Relaxed surfaces of TiO2 (Pbcn)

Miller indices refer to the conventional cell with roughly a = 4.6 Å, b = 5.5 Å, c = 9.8 Å. A slab's termination, or an adsorbate's site, needn't be the most stable one. Unless it was free, the lattice is the bulk crystal's, which may come from another functional.

A (110) slab (48 O and 24 Ti atoms), relaxed in r2SCAN:
72
Lattice="7.1423 0 0 0 9.8791 0 0 0 25.096" pbc="T T F"
O 3.8 5.891 7.419
O 0.229 8.928 7.419
O 1.25 6.535 8.117
O 4.822 8.283 8.117
O 1.433 1.644 8.344
O 5.004 3.295 8.344
Ti 3.025 7.28 8.258
Ti 6.596 7.538 8.258
O 6.147 5.674 8.739
O 2.575 9.145 8.739
Ti 0.748 0.087 8.87
Ti 4.319 4.852 8.87
O 6.003 0.796 9.112
O 2.431 4.144 9.112
Ti 0.756 5.031 9.227
Ti 4.327 9.788 9.227
O 3.705 1.614 9.835
O 0.134 3.325 9.835
Ti 1.974 2.396 9.931
Ti 5.545 2.544 9.931
O 3.506 6.616 9.861
O 7.077 8.203 9.861
O 1.21 0.791 10.735
O 4.781 4.149 10.735
O 0.907 5.791 10.879
O 4.479 9.028 10.879
O 5.516 6.591 11.715
Ti 0.023 7.412 11.661
Ti 3.595 7.407 11.661
O 1.944 8.228 11.715
O 5.694 1.627 11.812
O 2.123 3.313 11.812
O 3.187 5.747 12.437
O 6.758 9.072 12.437
Ti 1.391 0 12.548
Ti 4.962 0 12.548
Ti 1.391 4.94 12.548
Ti 4.962 4.94 12.548
O 3.166 0.807 12.659
O 6.737 4.132 12.659
O 0.658 6.566 13.284
O 4.229 8.252 13.284
O 0.837 1.651 13.381
Ti 2.758 2.467 13.435
Ti 6.329 2.472 13.435
O 4.408 3.288 13.381
O 5.445 0.851 14.217
O 1.874 4.089 14.217
O 5.142 5.73 14.361
O 1.571 9.088 14.361
O 2.846 1.676 15.235
O 6.418 3.263 15.235
Ti 4.378 7.335 15.165
Ti 0.807 7.484 15.165
O 2.647 6.554 15.261
O 6.218 8.265 15.261
Ti 5.596 0.091 15.869
Ti 2.025 4.848 15.869
O 0.35 5.735 15.984
O 3.921 9.083 15.984
Ti 5.604 5.027 16.226
Ti 2.033 9.792 16.226
O 0.206 0.734 16.356
O 3.777 4.205 16.356
Ti 3.327 2.341 16.838
Ti 6.899 2.599 16.838
O 4.919 6.584 16.752
O 1.348 8.235 16.752
O 5.102 1.596 16.978
O 1.531 3.344 16.978
O 2.552 0.951 17.677
O 6.123 3.988 17.677

A (011) slab (48 O and 24 Ti atoms), relaxed in r2SCAN:
72
Lattice="4.5322 0 0 0 11.3168 0 0 0 28.5603" pbc="T T F"
O 3.849 8.313 7.242
O 3.118 5.488 7.366
O 3.923 11.257 7.43
O 3.495 2.704 7.554
Ti 4.215 6.716 8.071
Ti 2.461 3.983 8.319
Ti 4.387 9.731 8.296
Ti 4.394 1.398 8.501
O 0.896 5.384 8.908
O 1.122 8.228 8.911
O 1.255 2.645 9.065
O 1.089 11.106 9.138
O 3.476 6.795 9.764
O 3.269 9.631 9.766
O 3.262 4.046 9.946
O 3.299 1.22 9.961
Ti 2.155 8.071 10.352
Ti 0.14 5.368 10.624
Ti 2.164 11.062 10.594
Ti 2.228 2.674 10.961
O 1.269 6.718 11.382
O 1.233 9.532 11.369
O 1.261 1.153 11.536
O 1.026 3.989 11.548
O 3.295 8.12 12.189
O 3.548 10.964 12.208
O 3.549 5.393 12.318
O 3.491 2.573 12.352
Ti 4.498 9.397 12.769
Ti 4.436 1.056 13.102
Ti 2.36 6.704 13.096
Ti 4.502 4.094 13.392
O 0.998 8.078 13.82
O 1.024 10.902 13.788
O 0.978 2.499 13.953
O 1.243 5.341 13.965
O 3.244 0.994 14.608
O 3.509 9.469 14.595
O 3.264 6.732 14.741
O 3.29 3.907 14.772
Ti 2.236 10.716 15.168
Ti 2.17 2.437 15.458
Ti 0.094 8.106 15.465
Ti 2.232 5.413 15.791
O 1.225 0.92 16.209
O 1.283 9.417 16.243
O 1.282 3.846 16.352
O 1.029 6.69 16.371
O 3.527 2.34 17.024
O 3.292 10.82 17.013
O 3.499 5.278 17.192
O 3.535 8.091 17.179
Ti 4.494 0.819 17.599
Ti 2.406 9.441 17.937
Ti 4.431 3.748 17.966
Ti 4.421 6.739 18.209
O 1.033 2.273 18.599
O 0.996 10.764 18.615
O 1.003 5.179 18.794
O 1.21 8.015 18.797
O 3.355 3.704 19.422
O 3.521 0.848 19.496
O 3.388 6.581 19.65
O 3.162 9.425 19.652
Ti 2.128 2.095 20.059
Ti 0.195 10.826 20.241
Ti 2.121 5.079 20.264
Ti 1.949 8.093 20.489
O 1.229 0.789 21.006
O 1.657 3.553 21.13
O 0.851 9.321 21.195
O 1.583 6.497 21.318

A (112) slab (64 O and 32 Ti atoms), relaxed in r2SCAN:
96
Lattice="7.1423 0 0 -1.3905 12.111 0 0 0 26.3546" pbc="T T F"
O 4.979 1.022 7.403
O 2.305 10.965 7.805
O 3.77 3.701 7.932
O -0.137 9.735 7.914
O 5.368 7.541 8.288
O 0.151 0.161 8.408
O 2.404 1.265 8.426
Ti 0.657 11.355 8.401
Ti 3.967 11.615 8.416
O 2.853 6.332 8.473
Ti 4.223 2.078 8.628
Ti -0.199 8.228 8.898
O 1.205 3.834 8.955
Ti 3.692 7.875 9.005
Ti 0.711 1.861 9.058
O 6.111 2.788 9.07
Ti 2.919 4.662 9.2
O 4.306 9.809 9.245
O 1.767 8.605 9.462
Ti 6.593 4.513 9.703
O 0.203 6.295 9.843
O 4.778 0.418 9.851
O 4.842 5.165 10.072
O 0.744 11.16 10.23
O 3.466 2.953 10.404
O -0.569 8.929 10.557
O 0.866 1.578 10.838
O 4.087 7.723 10.766
O 2.5 5.471 11.127
Ti 1.418 9.416 11.082
Ti 4.839 9.567 11.083
O -0.029 4.229 11.394
O 5.334 11.355 11.416
O 3.012 10.277 11.491
Ti 4.247 5.894 11.724
Ti 0.805 6.157 11.651
Ti 4.949 0.073 11.804
Ti 0.024 12.025 11.846
O 5.509 1.86 12.019
O 3.189 0.745 12.093
O 1.454 7.816 12.086
Ti 3.574 2.677 12.164
O 6.042 6.588 12.324
Ti 0.082 2.573 12.487
O 0.507 10.425 12.663
O 4.444 4.311 12.765
O 1.928 3.168 12.955
O 5.001 9.145 13.038
O 0.656 0.893 13.317
O 3.729 6.871 13.399
O 1.213 5.727 13.589
O 3.759 11.724 13.691
Ti 5.575 7.465 13.868
O -0.385 3.45 14.031
Ti 2.083 7.361 14.19
O 4.203 2.222 14.269
O 0.148 8.178 14.335
O 2.468 9.294 14.261
Ti 4.243 10.125 14.509
Ti 1.41 4.144 14.631
Ti 0.708 9.966 14.551
Ti 4.852 3.881 14.703
O -1.067 10.795 14.939
O 1.254 11.872 14.864
O 5.686 5.809 14.961
O 3.157 4.568 15.227
Ti 0.818 0.471 15.272
Ti 4.239 0.623 15.272
O 4.791 8.46 15.517
O 1.57 2.315 15.589
O 6.226 1.109 15.797
O 2.191 7.086 15.951
O 3.523 10.989 16.125
O 0.815 4.874 16.283
O 5.454 3.743 16.511
O 0.879 9.621 16.503
Ti 6.206 5.525 16.652
O 3.89 1.433 16.893
O 1.351 0.229 17.11
Ti 2.738 5.376 17.155
O -0.454 7.25 17.285
Ti 4.946 8.177 17.297
Ti 1.965 2.163 17.35
O 4.452 6.205 17.4
Ti 5.856 1.81 17.456
Ti 1.434 7.96 17.726
O 2.804 3.706 17.882
O 3.253 8.774 17.928
O 5.506 9.878 17.947
Ti 0.299 10.534 17.939
Ti 3.609 10.794 17.953
O 0.289 2.497 18.067
O 5.794 0.304 18.441
O 1.887 6.337 18.422
O 1.962 11.184 18.549
O 0.677 9.016 18.952

A (100) slab (48 O and 24 Ti atoms), relaxed in r2SCAN:
72
Lattice="5.5202 0 0 0 9.8791 0 0 0 28.0784" pbc="T T F"
O 3.231 1.428 7.268
O 2.289 6.367 7.268
O 4.099 4.086 7.389
O 1.421 9.026 7.389
Ti 2.6 0.152 8.369
Ti 4.15 2.583 8.402
Ti 2.92 5.092 8.369
Ti 1.37 7.523 8.402
O 2.734 3.292 9.327
O 2.786 8.232 9.327
O 4.219 0.792 9.412
O 1.301 5.731 9.412
O 1.413 0.876 9.578
O 0.061 3.286 9.6
O 4.107 5.815 9.578
O 5.46 8.225 9.6
Ti 0.1 4.914 10.517
Ti 5.42 9.854 10.517
Ti 1.63 2.471 10.743
Ti 3.89 7.411 10.743
O 1.455 4.117 11.63
O 4.065 9.057 11.63
O 0.126 1.646 11.675
O 5.394 6.586 11.675
O 2.864 1.643 11.867
O 4.204 4.115 11.915
O 2.657 6.583 11.867
O 1.316 9.055 11.915
Ti 2.662 0.017 12.921
Ti 4.496 2.479 12.9
Ti 2.858 4.957 12.921
Ti 1.024 7.418 12.9
O 4.224 0.81 13.896
O 2.867 3.28 13.931
O 1.296 5.75 13.896
O 2.653 8.22 13.931
O 0.107 3.28 14.147
O 5.413 8.22 14.147
O 1.464 0.81 14.183
O 4.056 5.75 14.183
Ti 5.422 0.017 15.157
Ti 1.736 2.479 15.179
Ti 0.098 4.957 15.157
Ti 3.784 7.418 15.179
O 0.103 1.643 16.211
O 1.444 4.115 16.164
O 5.417 6.583 16.211
O 4.076 9.055 16.164
O 2.886 1.646 16.404
O 4.215 4.117 16.448
O 2.634 6.586 16.404
O 1.305 9.057 16.448
Ti 4.39 2.471 17.335
Ti 1.13 7.411 17.335
Ti 2.86 4.914 17.561
Ti 2.66 9.854 17.561
O 4.173 0.876 18.5
O 2.821 3.286 18.479
O 1.347 5.815 18.5
O 2.7 8.225 18.479
O 1.459 0.792 18.666
O 4.061 5.731 18.666
O 5.494 3.292 18.751
O 0.026 8.232 18.751
Ti 5.36 0.152 19.709
Ti 1.39 2.583 19.676
Ti 0.16 5.092 19.709
Ti 4.13 7.523 19.676
O 1.339 4.086 20.689
O 4.181 9.026 20.689
O 0.471 1.428 20.81
O 5.049 6.367 20.81
